Relaxed structures: amorphous SiO2/HfO2 with an oxide layer of 50% Dy and 50% Zr

Each slab has the added oxide between SiO2 below and HfO2 above. Learned potentials melted, quenched and relaxed it. DFT then relaxed only its middle, for up to 12 steps.

A slab (Dy4Hf24O110Si24Zr4), relaxed in r2SCAN:
166
Lattice="10.5 0 0 0 10.5 0 0 0 29" pbc="T T F"
O 0.84 8.941 5.026
O 9.098 7.178 5.268
O 5.346 7.885 5.345
O 3.725 9.862 5.289
O 8.989 4.465 5.53
O 6.382 10.398 5.479
O 1.665 0.791 5.592
O 8.192 1.866 5.685
O 4.191 5.452 5.721
O 6.791 5.821 5.745
Si 2.143 9.735 5.73
O 2.261 3.598 5.757
Si 9.937 8.491 5.805
Si 5.168 9.394 5.912
O 8.937 9.77 5.894
Si 8.383 5.905 6.015
Si 5.375 6.476 6.143
Si 7.77 0.373 6.193
Si 1.586 2.216 6.355
Si 9.028 3.075 6.382
Si 2.922 4.879 6.549
O 0.037 2.566 6.561
O 1.899 6.135 6.788
O 2.336 8.826 7.091
O 10.449 7.977 7.259
O 5.347 9.317 7.541
O 8.534 5.994 7.64
Si 1.474 7.513 7.567
O 2.355 1.893 7.741
O 5.153 6.781 7.74
O 7.542 0.557 7.789
O 8.458 3.424 7.88
O 3.437 4.273 7.98
Si 5.214 8.133 8.656
Si 2.932 2.97 8.794
Si 8.52 4.809 8.75
O 1.718 7.249 9.148
O 6.73 7.848 9.172
Si 7.873 0.706 9.363
O 6.95 4.55 9.456
O 4.444 2.7 9.58
O 9.463 0.715 9.727
O 7.036 1.995 9.794
O 4.247 8.546 9.843
O 1.77 3.258 9.861
Si 6.076 3.264 10.007
O 9.441 5.303 9.968
O 7.325 10.045 10.332
O 0.69 9.262 10.412
Si 1.462 7.875 10.623
Si 7.183 8.47 10.561
Si 10.365 0.065 10.944
O 8.552 7.705 10.956
Si 9.432 6.376 11.203
O 1.031 1.131 11.256
Si 1.346 2.71 11.349
O 0.487 6.824 11.444
Si 4.378 8.832 11.542
O 5.806 3.308 11.603
O 2.786 7.944 11.622
O 5.981 8.281 11.611
O 4.268 10.466 11.629
O 0.126 3.499 11.986
Zr 4.417 1.909 12.102
O 2.7 2.848 12.23
O 9.508 10.18 12.259
O 8.823 5.737 12.57
O 5.092 5.688 13.241
O 4.383 8.479 13.324
Dy 3.125 6.591 13.516
Zr 6.906 5.816 13.748
Dy 10.087 4.362 13.79
O 4.7 1.85 14.021
O 6.995 7.853 14.056
Zr 9.19 9.887 14.247
O 1.285 5.522 14.403
Si 5.596 8.617 14.429
O 8.152 4.41 14.777
O 0.503 10.216 14.83
O 5.834 10.168 14.776
O 8.555 0.994 14.983
O 2.235 7.955 15.16
Si 4.75 0.823 15.252
O 3.333 0.168 15.635
O 6.234 5.634 15.741
O 3.583 5.782 15.781
O 5.034 7.944 15.81
O 8.918 8.699 15.989
Hf 1.644 6.353 16.202
Hf 1.765 9.643 16.216
Si 4.953 6.415 16.334
O 5.292 1.581 16.57
O 10.16 5.632 16.779
Dy 7.714 4.479 16.897
Dy 9.018 1.064 17.015
O 0.884 7.996 17.285
O 0.319 0.123 17.545
Hf 9.462 7.594 17.474
O 9.346 3.126 17.703
O 5.133 6.294 17.922
O 7.36 0.103 18.03
O 2.046 5.687 18.119
O 7.957 6.281 18.218
Hf 5.679 1.239 18.428
O 6.869 2.908 18.444
O 1.627 3.009 18.453
Zr 0.256 4.427 18.517
O 2.465 9.802 18.465
O 9.189 8.762 19.226
O 5.398 9.823 19.331
O 10.414 6.436 19.389
Hf 0.49 10.121 19.437
O 4.051 1.505 19.625
O 9.281 0.903 19.759
Hf 5.258 6.229 19.84
Hf 8.222 2.623 19.928
Hf 2.058 6.508 19.915
Hf 7.487 9.768 19.852
Hf 2.8 3.021 19.989
O 3.888 4.806 20.026
Hf 3.533 9.782 20.038
O 9.26 4.322 20.056
Hf 8.529 6.223 20.13
O 3.83 7.683 20.063
O 6.843 7.828 20.446
O 1.562 0.997 20.506
O 6.774 1.185 20.494
O 1.38 4.614 20.528
O 6.763 4.946 20.482
O 1.359 8.406 20.483
O 2.713 2.878 22.129
O 7.961 2.889 22.12
O 2.715 6.383 22.127
O 7.964 6.375 22.12
O 2.711 9.88 22.128
O 7.959 9.877 22.12
O 0.187 2.882 22.315
O 5.435 2.882 22.315
O 0.19 6.383 22.32
O 5.438 6.38 22.313
O 0.185 9.882 22.314
O 5.433 9.882 22.316
Hf 1.304 1.131 22.611
Hf 6.551 1.132 22.603
Hf 1.307 4.631 22.611
Hf 6.558 4.631 22.606
Hf 1.306 8.133 22.613
Hf 6.553 8.132 22.602
Hf 3.972 2.879 23.711
Hf 9.219 2.881 23.704
Hf 3.975 6.379 23.709
Hf 9.219 6.379 23.706
Hf 3.969 9.88 23.711
Hf 9.217 9.88 23.703
O 2.678 1.13 24.082
O 5.121 1.131 24.135
O 7.928 1.133 24.069
O 10.368 1.131 24.133
O 2.683 4.633 24.081
O 5.125 4.63 24.133
O 7.93 4.633 24.081
O 10.372 4.629 24.134
O 2.681 8.133 24.084
O 5.123 8.13 24.132
O 7.929 8.128 24.072
O 10.369 8.132 24.136

A slab (Dy4Hf24O110Si24Zr4), relaxed in r2SCAN:
166
Lattice="10.5 0 0 0 10.5 0 0 0 29" pbc="T T F"
O 9.739 0.756 5.127
O 1.187 9.284 5.256
O 8.251 6.157 5.538
O 9.006 8.667 5.454
O 8.738 3.546 5.553
Si 10.173 9.781 5.713
O 2.245 6.961 5.913
O 3.973 8.956 5.856
O 6.047 0.08 5.971
Si 9.345 2.083 6.037
O 5.645 2.652 6.063
O 3.972 4.904 6.062
O 6.487 8.022 6.125
Si 2.411 8.58 6.128
Si 8.047 7.609 6.251
Si 8.325 4.835 6.475
Si 5.438 9.182 6.531
O 3.032 2.526 6.581
O 0.265 2.458 6.703
Si 4.377 3.445 6.694
Si 6.451 1.424 6.775
Si 2.793 5.747 6.841
O 8.058 1.578 6.897
Si 1.647 2.975 7.336
O 1.712 4.614 7.313
O 6.914 4.845 7.322
O 10.213 9.863 7.334
O 9.506 5.06 7.587
O 2.159 9.079 7.664
O 8.411 7.379 7.86
O 3.34 6.514 8.154
O 5.422 9.258 8.174
O 5.941 1.275 8.308
O 4.755 3.789 8.255
O 0.404 7.352 8.257
Si 0.667 8.96 8.277
Si 9.608 6.411 8.486
Si 6.05 4.673 8.703
O 1.731 2.239 8.765
Si 5.986 10.417 9.184
O 5.49 5.968 9.453
Si 3.939 6.403 9.644
O 9.674 1.769 9.713
O 7.142 4.076 9.724
O 7.546 10.452 9.696
O 0.651 9.36 9.86
O 9.27 6.217 10.031
Si 0.745 2.102 10.066
O 3.988 7.819 10.346
O 4.975 10.341 10.418
Si 8.462 0.999 10.547
O 3.131 5.282 10.52
O 0.937 3.572 10.714
O 1.21 1.011 11.16
Si 4.254 9.137 11.249
O 7.548 2.149 11.266
Si 7.452 3.747 11.258
Si 1.219 9.88 11.316
Si 1.92 4.655 11.426
Si 9.729 5.831 11.507
O 0.841 5.878 11.592
O 2.756 9.576 11.611
O 9.103 0.211 11.771
O 8.884 4.437 11.843
O 6.419 4.359 12.321
O 5.086 8.857 12.556
O 9.257 6.792 12.717
O 0.495 9.243 12.665
O 2.525 4.023 12.783
Dy 4.619 4.316 13.593
Zr 9.602 0.404 13.678
O 3.748 6.35 13.792
Dy 7.953 5.265 14.016
Zr 0.082 7.679 14.086
O 0.524 1.539 14.241
O 0.903 5.679 14.212
O 8.097 1.457 14.408
O 6.657 6.948 14.482
Dy 4.47 8.491 14.491
O 3.671 2.605 14.606
Si 2.388 6.243 14.673
Dy 1.514 3.312 14.845
O 9.266 9.135 14.8
O 2.006 7.822 14.934
O 6.319 4.062 14.991
O 3.644 10.436 15
O 9.297 6.637 15.485
Si 4.051 1.368 15.579
O 9.04 3.995 15.608
Zr 7.695 7.997 15.728
Hf 7.407 2.62 15.803
O 2.793 5.116 15.781
O 6.075 9.214 15.863
O 5.627 1.431 16.128
O 3.194 1.673 16.983
O 0.809 3.9 17.304
Zr 9.602 5.218 17.263
O 7.377 6.576 17.318
O 7.889 1.231 17.427
O 0.802 6.406 17.433
O 4.279 6.611 17.513
O 0.542 1.219 17.565
O 7.394 3.875 17.584
O 0.639 9.216 17.627
O 7.918 9.167 17.589
Hf 6.088 10.346 17.551
O 4.247 4.032 17.726
O 4.131 9.576 17.727
Hf 2.523 5.288 17.826
Hf 2.275 0.024 17.909
Hf 5.859 5.288 18.002
Hf 9.497 0.008 18.084
O 5.773 1.461 18.915
Hf 0.619 2.67 19.021
O 9.383 6.645 18.983
Hf 0.674 7.74 19.036
Hf 4.101 2.583 19.082
Hf 7.634 2.584 19.115
Hf 7.692 7.747 19.118
Hf 4.187 7.959 19.061
O 9.428 3.929 19.298
O 2.48 6.726 19.298
O 2.421 1.399 19.379
O 6.027 9.212 19.406
O 9.382 1.409 19.495
O 2.333 3.973 19.492
O 5.941 6.662 19.467
O 2.39 9.199 19.539
O 5.935 3.937 19.619
O 9.435 9.147 19.601
O 0.65 2.814 21.193
O 4.175 2.815 21.195
O 7.663 2.812 21.198
O 0.665 8.065 21.191
O 4.185 8.066 21.188
O 7.675 8.063 21.193
O 0.666 0.092 21.384
O 4.17 0.094 21.382
O 7.669 0.094 21.39
O 0.667 5.34 21.391
O 4.173 5.341 21.392
O 7.669 5.343 21.397
Hf 2.418 4.234 21.675
Hf 5.921 4.228 21.684
Hf 9.415 4.228 21.681
Hf 2.419 9.483 21.668
Hf 5.921 9.479 21.672
Hf 9.417 9.478 21.674
Hf 0.662 1.566 22.776
Hf 4.167 1.564 22.776
Hf 7.665 1.565 22.783
Hf 0.671 6.817 22.777
Hf 4.176 6.819 22.776
Hf 7.673 6.819 22.783
O 2.409 2.864 23.143
O 2.426 8.117 23.14
O 2.416 0.424 23.194
O 5.912 0.419 23.199
O 9.418 0.419 23.201
O 5.915 2.862 23.161
O 9.408 2.862 23.159
O 2.422 5.678 23.2
O 5.92 5.674 23.208
O 9.424 5.672 23.205
O 5.926 8.116 23.151
O 9.422 8.115 23.154

A slab (Dy4Hf24O110Si24Zr4), relaxed in r2SCAN:
166
Lattice="10.5 0 0 0 10.5 0 0 0 29" pbc="T T F"
O 8.508 2.124 5.343
O 0.157 7.94 5.311
O 2.84 7.321 5.394
O 8 7.351 5.354
O 0.565 1.267 5.498
O 2.162 9.77 5.508
O 5.884 2.443 5.583
O 5.411 6.386 5.559
O 3.276 1.653 5.714
O 7.429 4.682 5.712
O 9.048 9.944 5.709
Si 1.643 8.293 5.891
Si 9.534 1 5.976
Si 7.337 3.072 6.017
Si 6.974 6.236 6.03
Si 9.2 8.319 5.96
Si 1.981 0.748 6.123
Si 3.934 6.487 6.253
Si 4.66 1.943 6.533
O 3.195 5.057 6.478
O 4.979 0.571 7.348
O 1.437 8.235 7.488
O 9.583 1.3 7.58
O 7.467 2.858 7.625
O 4.41 3.12 7.622
O 7.012 6.582 7.631
O 9.196 7.953 7.563
O 4.149 7.168 7.695
O 1.915 0.639 7.769
Si 3.121 4.091 7.766
O 1.792 3.168 7.898
O 7.395 0.229 8.195
Si 8.22 1.629 8.383
Si 5.835 0.018 8.601
Si 8.152 7.243 8.591
Si 1.863 1.843 8.86
O 5.347 9.061 9.032
O 3.287 4.948 9.077
Si 1.524 8 9.086
Si 4.432 7.731 9.165
O 1.12 6.449 9.436
O 8.729 6.058 9.554
O 5.667 1.247 9.694
O 3.012 8.242 9.704
O 7.65 8.357 9.65
O 3.178 1.927 9.816
O 0.68 1.449 9.858
O 8.414 2.19 9.89
O 0.646 8.996 9.973
O 4.975 6.522 10.17
Si 4.04 5.186 10.468
Si 4.585 2.106 10.566
O 0.856 3.982 10.63
O 4.786 3.756 10.814
Si 1.227 5.568 10.796
Si 8.83 5.896 11.159
Si 7.794 8.818 11.199
Zr 0.424 10.474 11.25
Si 8.37 2.712 11.413
O 2.758 5.639 11.406
O 9.017 9.838 11.393
O 8.3 4.372 11.529
O 10.402 6.133 11.662
O 6.506 9.671 11.732
O 8.151 7.266 11.886
O 4.774 1.331 11.988
Si 0.839 3.048 11.983
O 9.825 2.265 12.096
O 7.359 1.734 12.243
O 1.73 1.715 12.254
Si 6.144 0.602 12.541
O 0.55 9.801 13.117
O 1.252 4.015 13.187
Dy 9.938 7.771 13.618
O 6.027 0.304 14.09
Hf 9.291 0.951 14.147
O 8.536 9.532 14.171
Zr 2.389 2.269 14.253
O 4.035 3.358 14.326
O 1.428 7.385 14.322
O 8.668 2.697 14.607
O 9.856 5.763 14.586
O 3.301 0.602 14.877
O 0.58 1.108 15.013
Zr 1.332 5.499 15.093
O 6.493 5.249 15.155
Dy 1.704 9.497 15.276
O 1.409 3.38 15.641
Dy 8.41 4.562 15.585
O 3.66 8.671 15.595
Hf 4.763 4.588 15.664
O 3.307 5.864 15.733
Hf 4.987 10.074 15.71
O 9.822 8.289 15.81
Si 8.513 9.355 15.888
O 6.892 8.86 15.968
O 8.912 0.452 16.162
Zr 0.146 2.014 16.965
O 0.993 5.961 17.106
O 1.859 0.691 17.312
O 4.783 0.78 17.315
O 9.195 3.481 17.378
O 4.632 3.568 17.395
Dy 3.354 7.362 17.485
O 1.426 8.615 17.496
O 5.083 8.813 17.634
O 8.336 6.214 17.651
Hf 6.787 7.677 17.735
O 8.58 8.922 17.694
O 5.45 6.155 17.765
Hf 10.212 7.455 17.864
Hf 3.294 2.062 18.012
O 1.54 3.128 18.021
O 10.222 0.794 18.716
Hf 8.732 4.591 19.056
Hf 4.92 4.7 19.106
Hf 1.421 4.787 19.123
O 3.146 5.822 19.056
Hf 1.611 9.983 19.061
Hf 5.089 10.155 19.136
O 6.86 0.622 19.16
Hf 8.605 10.263 19.221
O 10.29 6.029 19.333
O 3.324 0.739 19.485
O 6.827 3.978 19.48
O 3.24 8.727 19.524
O 3.446 3.359 19.646
O 6.783 8.502 19.575
O 10.348 8.764 19.568
O 10.273 3.517 19.727
O 1.564 4.638 21.248
O 5.062 4.645 21.246
O 8.563 4.639 21.244
O 1.565 9.886 21.247
O 5.063 9.894 21.244
O 8.56 9.889 21.245
O 1.562 2.109 21.44
O 5.062 2.117 21.438
O 8.563 2.112 21.44
O 1.562 7.359 21.442
O 5.062 7.367 21.445
O 8.563 7.362 21.435
Hf 3.312 3.229 21.729
Hf 6.813 3.23 21.727
Hf 10.314 3.226 21.73
Hf 3.311 8.478 21.732
Hf 6.813 8.48 21.728
Hf 10.313 8.475 21.727
Hf 1.562 0.64 22.832
Hf 5.062 0.643 22.828
Hf 8.561 0.641 22.83
Hf 1.562 5.889 22.833
Hf 5.062 5.893 22.833
Hf 8.562 5.892 22.827
O 3.313 4.597 23.204
O 6.813 4.598 23.201
O 10.312 4.596 23.201
O 3.313 9.847 23.205
O 6.812 9.848 23.203
O 10.311 9.845 23.198
O 3.312 1.789 23.256
O 6.811 1.79 23.253
O 10.312 1.787 23.259
O 3.31 7.039 23.26
O 6.815 7.04 23.255
O 10.309 7.038 23.256

A slab (Dy4Hf24O110Si24Zr4), relaxed in r2SCAN:
166
Lattice="10.5 0 0 0 10.5 0 0 0 30" pbc="T T F"
O 2.934 7.616 5.472
O 2.021 5.082 5.625
O 2.283 10.496 5.84
O 10.009 3.853 5.991
O 4.697 5.555 6.03
O 1.854 2.555 6.245
O 7.084 4.106 6.246
Si 3.159 6.142 6.156
Si 1.091 3.98 6.424
Si 2.674 8.983 6.354
O 6.705 0.15 6.604
Si 2.622 1.268 6.824
O 4.266 1.364 6.812
Si 8.585 3.684 6.837
O 9.384 10.019 6.801
Si 6.032 5.204 6.92
O 4.204 9.258 6.931
Si 5.177 0.056 7.211
O 8.49 2.088 7.181
O 6.965 6.523 7.173
O 1.292 8.655 7.185
Si 8.154 0.487 7.332
O 9.471 7.399 7.404
Si 10.236 8.835 7.597
O 2.877 6.383 7.743
O 1.141 4.42 7.99
O 8.774 4.814 8.018
Si 8.352 6.4 8.036
O 2.164 1.002 8.384
O 5.543 4.683 8.394
Si 2.068 5.465 8.806
O 5.476 10.496 8.774
O 8.065 0.122 8.91
O 10.206 9.215 9.177
O 4.48 2.366 9.256
Si 4.628 3.933 9.474
O 10.432 1.208 9.614
O 7.954 6.662 9.582
O 3.275 4.803 9.702
Si 9.414 10.47 9.842
Si 1.537 1.097 9.856
O 1.138 6.207 9.868
Si 5.324 1.13 9.955
O 6.603 1.942 10.619
O 1.956 2.441 10.652
O 2.033 10.298 10.701
O 5.337 4.218 10.898
O 7.946 4.258 10.967
Si 8.074 5.914 11.033
O 3.988 8.41 11.027
O 4.531 0.5 11.184
Si 6.672 3.361 11.436
O 9.205 10.35 11.434
Si 0.668 6.037 11.455
O 9.565 6.278 11.529
Dy 4.502 6.427 11.511
Si 3.423 9.83 11.489
O 0.984 4.507 11.91
O 6.774 6.344 11.929
Si 1.302 2.941 12.064
O 10.463 2.08 12.32
O 1.523 7.071 12.306
Si 9.518 0.82 12.749
O 6.41 3.389 13.026
O 3.071 9.871 13.067
O 8.121 1.426 13.235
O 2.39 2.667 13.219
O 4.517 5.769 13.44
Dy 1.238 8.72 13.713
O 10.28 10.481 13.897
Zr 6.613 5.405 14.012
O 8.425 6.206 14.1
Zr 6.778 1.864 14.603
Si 3.007 2.713 14.724
O 6.129 10.465 14.684
O 4.418 1.926 14.797
O 10.472 7.532 15.115
O 2.975 7.915 15.12
O 3.059 4.237 15.243
Dy 3.876 10.165 15.156
O 7.502 3.835 15.37
Hf 3.816 6.139 15.443
Si 8.977 6.98 15.39
O 5.856 6.33 15.467
O 1.931 2.15 15.83
O 7.988 8.168 15.821
O 1.73 9.87 15.754
Dy 0.069 0.784 16.149
O 8.062 1.114 16.09
O 10.114 3.4 16.078
Si 8.71 4.151 16.442
O 1.699 6.006 16.438
Hf 6.998 9.728 16.376
O 8.987 5.801 16.608
Hf 1.485 4.111 16.846
Zr 1.292 8.018 16.795
O 5.054 9.502 16.897
O 10.193 9.334 17.075
O 4.187 5.728 17.326
O 5.963 1.959 17.912
O 8.305 3.791 17.981
O 7.741 10.137 18.181
Hf 7.915 1.736 18.437
O 2.697 3.693 18.421
O 2.65 8.073 18.363
O 0.311 4.523 18.494
O 3.264 0.728 18.601
O 0.18 7.354 18.606
O 10.102 0.96 18.654
Hf 4.174 9.478 18.78
Hf 9.447 9.2 18.933
Zr 4.338 2.448 18.958
O 5.436 7.732 18.951
Hf 9.215 5.728 19.099
O 8.205 7.506 19.1
Hf 4.491 6.009 19.17
O 5.443 4.36 19.561
O 5.709 10.184 19.881
O 0.618 9.424 20.136
Hf 1.367 4.133 20.192
Hf 1.581 7.654 20.172
O 7.792 1.78 20.326
O 2.775 5.839 20.315
Hf 0.902 0.94 20.428
Hf 6.741 8.367 20.35
O 2.481 2.383 20.528
O 3.329 8.88 20.617
O 8.093 5.135 20.664
O 0.085 5.876 20.698
O 8.316 9.643 20.718
O 5.053 2.257 20.823
O 10.468 2.646 20.818
O 5.332 6.39 21.4
Hf 6.358 0.81 21.523
Hf 6.323 4.37 21.518
O 7.792 7.555 21.919
O 2.257 0.436 22.104
O 5.785 9.127 22.105
O 10.268 0.411 22.227
O 1.893 4.292 22.229
O 2.111 7.551 22.244
Hf 3.469 2.299 22.366
Hf 9.075 2.157 22.518
O 7.157 2.87 22.476
O 4.517 4.118 22.518
Hf 3.412 5.912 22.543
Hf 9.108 5.979 22.483
O 10.154 7.769 22.481
Hf 3.7 9.336 22.552
O 9.763 4.075 22.723
O 4.696 0.76 22.79
O 7.768 0.573 22.887
Hf 8.771 9.279 22.889
O 7.199 5.492 23.263
Hf 6.325 7.356 23.342
O 4.33 7.503 23.604
Hf 1.076 0.509 23.817
Hf 0.9 4.124 23.923
Hf 1.014 7.662 23.942
O 2.288 2.341 24.029
O 10.284 2.159 24.211
O 2.369 9.387 24.183
O 2.28 5.767 24.252
O 10.304 5.95 24.264
O 7.601 8.482 24.294
O 10.342 9.419 24.367

A slab (Dy4Hf24O110Si24Zr4), relaxed in r2SCAN:
166
Lattice="10.5 0 0 0 10.5 0 0 0 29" pbc="T T F"
O 0.076 7.246 5.037
O 2.615 6.814 5.213
O 3.907 4.44 5.617
O 7.717 6.801 5.566
O 5.443 2.107 5.703
O 1.752 9.341 5.678
O 6.523 4.466 5.754
Si 1.427 7.761 5.788
O 3.986 0.092 5.863
O 5.176 6.732 5.855
Si 3.738 6.014 6.045
Si 9.23 7.217 5.966
O 6.92 10.473 6.049
Si 5.208 3.607 6.18
O 9.103 8.836 6.152
Si 6.545 5.991 6.322
Si 5.449 0.635 6.383
Si 2.524 10.424 6.61
O 1.488 1.186 6.836
Si 8.323 10.082 6.819
O 9.348 0.839 7.021
O 9.539 5.99 7.01
O 10.342 3.313 7.05
O 1.266 7.563 7.405
Si 0.108 1.765 7.531
O 3.376 6.123 7.63
O 5.057 3.62 7.797
Si 10.142 4.735 7.831
O 5.37 0.556 8.002
O 6.45 5.825 7.973
O 2.964 9.984 8.129
O 7.96 9.428 8.246
O 1.083 5.178 8.441
Si 2.001 6.512 8.401
Si 5.653 4.68 8.86
Si 4.172 0.146 9.008
O 0.104 1.841 9.152
O 9.359 4.178 9.175
O 4.603 5.606 9.733
Si 8.244 9.258 9.787
O 2.36 7.019 9.86
O 3.623 1.286 10.011
O 4.702 9.425 9.984
Si 10.015 3.019 10.144
O 6.57 4.117 10.131
O 7.276 7.991 10.201
O 9.743 8.926 10.21
O 7.727 0.14 10.461
Si 3.544 6.294 10.719
O 0.756 3.633 10.982
O 8.935 2.363 11.181
O 1.536 0.164 11.293
Si 2.901 0.987 11.464
O 8.605 5.334 11.516
Si 7.066 4.738 11.578
O 2.977 5.082 11.589
Si 4.533 9.097 11.554
O 3.824 7.603 11.726
Si 6.935 7.574 11.695
Si 8.251 0.979 11.751
O 6.221 6.145 11.835
Zr 0.26 9.279 11.944
Si 1.968 3.872 12.033
O 0.244 7.022 12.135
O 2.744 2.433 12.176
O 5.969 8.767 12.319
O 3.864 10.38 12.261
O 9.323 0.008 12.541
Si 9.333 6.378 12.552
O 8.269 7.704 12.628
O 7.069 0.993 12.826
O 6.851 3.84 12.902
O 1.444 4.493 13.399
O 0.874 8.964 13.832
Dy 1.861 6.932 13.909
O 9.3 5.725 14.007
Zr 7.225 9.814 14.048
Si 7.17 3.745 14.534
O 8.61 3.011 14.803
Dy 0.159 4.001 15.031
O 5.607 10.328 14.954
O 7.029 5.244 15.167
O 3.491 6.296 15.229
O 7.247 8.033 15.329
O 8.478 0.036 15.375
O 6.203 2.781 15.422
O 0.679 6.27 15.529
O 3.402 1.84 15.767
Hf 8.769 6.448 15.926
O 0.245 1.91 15.982
Dy 0.372 9.704 15.957
Hf 5.211 1.26 16.194
Dy 5.49 6.563 16.164
O 2.232 8.367 16.199
Hf 8.746 1.729 16.585
O 1.706 4.15 16.679
O 9.424 8.194 16.658
O 9.385 4.678 16.771
Hf 2.267 6.141 16.885
Hf 2.042 2.224 17.155
O 5.194 8.513 17.171
Zr 7.658 9.146 17.298
O 1.688 0.142 17.532
O 6.987 0.784 17.517
O 9.525 0.149 17.641
O 7.428 6.51 17.572
Hf 3.352 9.16 17.615
O 4.161 5.463 17.677
O 4.283 0.508 17.903
O 0.626 5.995 18.273
O 8.422 2.846 18.375
Hf 10.032 4.21 18.569
O 0.544 2.482 18.718
O 3.244 2.907 18.741
O 2.781 7.587 18.663
O 7.636 8.596 19.162
Hf 0.397 0.332 19.298
Zr 4.2 4.621 19.45
O 0.365 8.839 19.355
Hf 7.524 6.679 19.594
Hf 4.148 1.361 19.728
Hf 7.348 1.604 19.66
O 5.651 2.88 19.66
Hf 1.169 7.134 19.75
O 9.181 5.496 20
O 2.383 0.355 20.128
O 5.872 5.681 20.092
O 5.859 0.33 20.177
O 9.114 0.615 20.192
O 2.452 5.402 20.193
O 0.578 1.627 21.822
O 4.069 1.627 21.821
O 7.575 1.623 21.819
O 0.581 6.875 21.803
O 4.064 6.875 21.804
O 7.575 6.869 21.8
O 0.576 4.345 22.014
O 4.076 4.346 22.015
O 7.576 4.34 22.005
O 0.579 9.599 22.004
O 4.075 9.6 22.005
O 7.576 9.595 21.998
Hf 2.326 0.218 22.302
Hf 5.827 0.213 22.297
Hf 9.328 0.212 22.297
Hf 2.326 5.463 22.293
Hf 5.827 5.457 22.288
Hf 9.326 5.456 22.288
Hf 0.576 2.876 23.409
Hf 4.076 2.876 23.408
Hf 7.576 2.873 23.405
Hf 0.578 8.123 23.389
Hf 4.074 8.124 23.39
Hf 7.577 8.121 23.384
O 2.325 1.58 23.784
O 5.827 1.577 23.774
O 9.326 1.575 23.777
O 2.326 4.025 23.827
O 5.829 4.022 23.827
O 9.323 4.021 23.826
O 2.325 6.83 23.768
O 5.824 6.828 23.755
O 9.328 6.825 23.756
O 2.326 9.273 23.821
O 5.828 9.268 23.816
O 9.325 9.266 23.814
